Computed properties of NaAgSeTe2 (C2/c)

NaAgSeTe2 was derived from RbAuSeS2 (C2/c; itself a constructed crystal) by replacing S by Te, then replacing Au by Ag, then replacing Rb by Na.

Method
Structure relaxed by r2SCAN in our DFT code. Relaxed separately: the hybrid HSE06 (our DFT code), PBEsol (our DFT code) and the machine-learned potential PET-OMat-S.

Computing times, on virtual CPUs of a shared AMD EPYC server
Method | k-points | One run
r2SCAN (our DFT code) | 6×6×4 | 2.8 min on 1 CPU
PBEsol (our DFT code) | 6×6×4 | 1.6 min on 1 CPU
HSE06 (our DFT code) | 6×6×4 | 85 s on 8 CPUs
HSE06 (VASP) | 3×3×2 | not given
G0W0@r2SCAN (VASP) | 3×3×2 | not given
evGW0@r2SCAN (VASP) | 3×3×2 | not given
PET-OMat-S | n/a | under 1 s on 1 CPU
One run is the wall time to compute the 10-atom cell from scratch, at fixed geometry with those k-points, plus any analysis of its bands, orbitals and charges, which differs between methods.

A machine-learned potential finds that this structure, once disturbed, distorts and gains at least 6 meV per atom. Spin-orbit coupling is left out of the properties listed below, though the crystal holds Te.

Structure
The crystal is monoclinic (C2/c). Its primitive cell in extended XYZ format, in Å:
10
Lattice="3.3938 -5.0781 0.1053 3.3938 5.0781 0.1053 -2.0724 0 8.7658" pbc="T T T"
Te 3.948 -0.456 5.101
Te 0.768 0.456 3.876
Te -0.268 -0.456 8.259
Te 4.984 0.456 0.718
Se 1.84 3.072 6.68
Se 2.876 -3.072 2.297
Na 1.84 -3.005 6.68
Na 2.876 3.005 2.297
Ag 1.84 0.175 6.68
Ag 2.876 -0.175 2.297

Properties
Property | Method and value
Band gap (eV) | r2SCAN gives 0.12, HSE06 gives 0.54, PBEsol gives 0.00
Formation energy (eV/atom) | r2SCAN gives −0.320, HSE06 gives −0.320, PBEsol gives −0.236, PET-OMat-S gives −0.283
Volume per atom (Å³) | r2SCAN gives 30.44, HSE06 gives 30.92, PBEsol gives 28.68, PET-OMat-S gives 31.20
Harmonic-mean hole mass (m_e) | HSE06 gives 0.45

Stability
At 0 K, r2SCAN finds a vibration that is very soft or unstable.